Relaxed structures from a DFT study of gaseous ZnCl(dmp); name: chloro(3-dimethylaminopropyl)zinc

They can include metastable forms and fragments. An ion may have rearranged or come apart. Learned potentials proposed many of the starting structures.

The neutral form of ZnCl(dmp) (5 C, 1 Cl, 12 H, 1 N and 1 Zn atoms, singlet), relaxed in ωB97X-D3(BJ):
20
pbc="F F F"
Zn -0.183 0.067 1.886
Cl 0.266 1.834 3.03
C -0.64 -1.761 1.307
C -0.194 -1.829 -0.164
C -0.49 -0.52 -0.907
N 0.098 0.645 -0.215
C 1.546 0.742 -0.421
C -0.555 1.904 -0.578
H -0.175 -2.56 1.904
H -1.732 -1.91 1.38
H -0.689 -2.646 -0.719
H 0.887 -2.045 -0.224
H -1.581 -0.364 -0.927
H -0.144 -0.557 -1.958
H 1.791 0.926 -1.485
H 1.944 1.566 0.188
H 2.038 -0.189 -0.107
H -0.137 2.718 0.032
H -1.633 1.837 -0.37
H -0.415 2.142 -1.65

The cation of ZnCl(dmp) (5 C, 1 Cl, 12 H, 1 N and 1 Zn atoms, charge +1, doublet), relaxed in ωB97X-D3(BJ):
20
pbc="F F F"
Zn -0.145 0.458 1.727
Cl -0.151 1.144 3.686
C -0.7 -1.745 1.296
C -0.191 -1.821 -0.11
C -0.487 -0.544 -0.895
N 0.128 0.65 -0.234
C 1.597 0.699 -0.476
C -0.498 1.903 -0.737
H -0.211 -2.306 2.101
H -1.764 -1.514 1.461
H -0.702 -2.664 -0.618
H 0.88 -2.073 -0.131
H -1.573 -0.373 -0.93
H -0.123 -0.608 -1.933
H 1.795 0.789 -1.557
H 2.025 1.571 0.039
H 2.08 -0.212 -0.099
H -0.035 2.769 -0.243
H -1.575 1.894 -0.521
H -0.348 1.987 -1.825

The anion of ZnCl(dmp) (5 C, 1 Cl, 12 H, 1 N and 1 Zn atoms, charge -1, doublet), relaxed in ωB97X-D3(BJ):
20
pbc="F F F"
Zn -0.632 -0.197 -2.004
Cl -2.142 -1.992 -1.7
C -1.329 1.507 -1.078
C -0.68 1.609 0.309
C -0.378 0.229 0.906
N 0.498 -0.578 0.049
C 1.844 -0.033 -0.042
C 0.527 -1.97 0.475
H -2.42 1.348 -0.975
H -1.185 2.439 -1.65
H 0.258 2.19 0.253
H -1.305 2.148 1.052
H -1.325 -0.328 1
H 0.066 0.32 1.925
H 2.333 0.028 0.956
H 1.823 0.968 -0.492
H 2.451 -0.674 -0.699
H 1.133 -2.557 -0.232
H 0.957 -2.08 1.495
H -0.493 -2.377 0.451

The neutral form of Zn(dmp) (5 C, 12 H, 1 N and 1 Zn atoms, doublet), relaxed in ωB97X-D3(BJ):
19
pbc="F F F"
Zn -1.683 -1.383 -0.023
C -1.757 -0.005 -1.514
C -0.676 1.038 -1.207
C 0.596 0.389 -0.652
N 0.33 -0.416 0.555
C 1.42 -1.348 0.833
C 0.059 0.423 1.723
H -2.75 0.457 -1.629
H -1.533 -0.525 -2.463
H -1.053 1.781 -0.484
H -0.382 1.623 -2.099
H 1.001 -0.298 -1.413
H 1.38 1.144 -0.44
H 2.373 -0.819 1.035
H 1.566 -2.017 -0.027
H 1.166 -1.963 1.708
H -0.172 -0.216 2.588
H -0.81 1.07 1.535
H 0.926 1.064 1.974

The cation of Zn(dmp) (5 C, 12 H, 1 N and 1 Zn atoms, charge +1, singlet), relaxed in ωB97X-D3(BJ):
19
pbc="F F F"
Zn -1.455 -1.203 -0.114
C -1.806 0.012 -1.604
C -0.698 1.022 -1.236
C 0.572 0.375 -0.638
N 0.303 -0.45 0.592
C 1.422 -1.382 0.856
C 0.068 0.418 1.771
H -2.813 0.447 -1.613
H -1.623 -0.496 -2.562
H -1.093 1.777 -0.538
H -0.372 1.58 -2.129
H 1.021 -0.303 -1.382
H 1.323 1.142 -0.39
H 2.356 -0.82 1.024
H 1.563 -2.053 -0.002
H 1.201 -1.978 1.752
H -0.16 -0.204 2.648
H -0.775 1.097 1.583
H 0.966 1.02 1.982

The anion of Zn(dmp) (5 C, 12 H, 1 N and 1 Zn atoms, charge -1, singlet), relaxed in ωB97X-D3(BJ):
19
pbc="F F F"
Zn -0.554 -0.599 -3.788
C -0.975 0.97 -2.338
C -1.116 0.5 -0.883
C 0.191 -0.109 -0.38
N 0.154 -0.635 0.992
C 1.311 -1.467 1.256
C 0.051 0.416 1.985
H -1.924 1.437 -2.677
H -0.2 1.764 -2.405
H -1.895 -0.283 -0.806
H -1.435 1.309 -0.192
H 0.453 -0.944 -1.048
H 1.012 0.64 -0.48
H 2.272 -0.903 1.189
H 1.354 -2.292 0.528
H 1.244 -1.901 2.268
H -0.012 -0.026 2.994
H -0.855 1.015 1.819
H 0.927 1.107 1.967
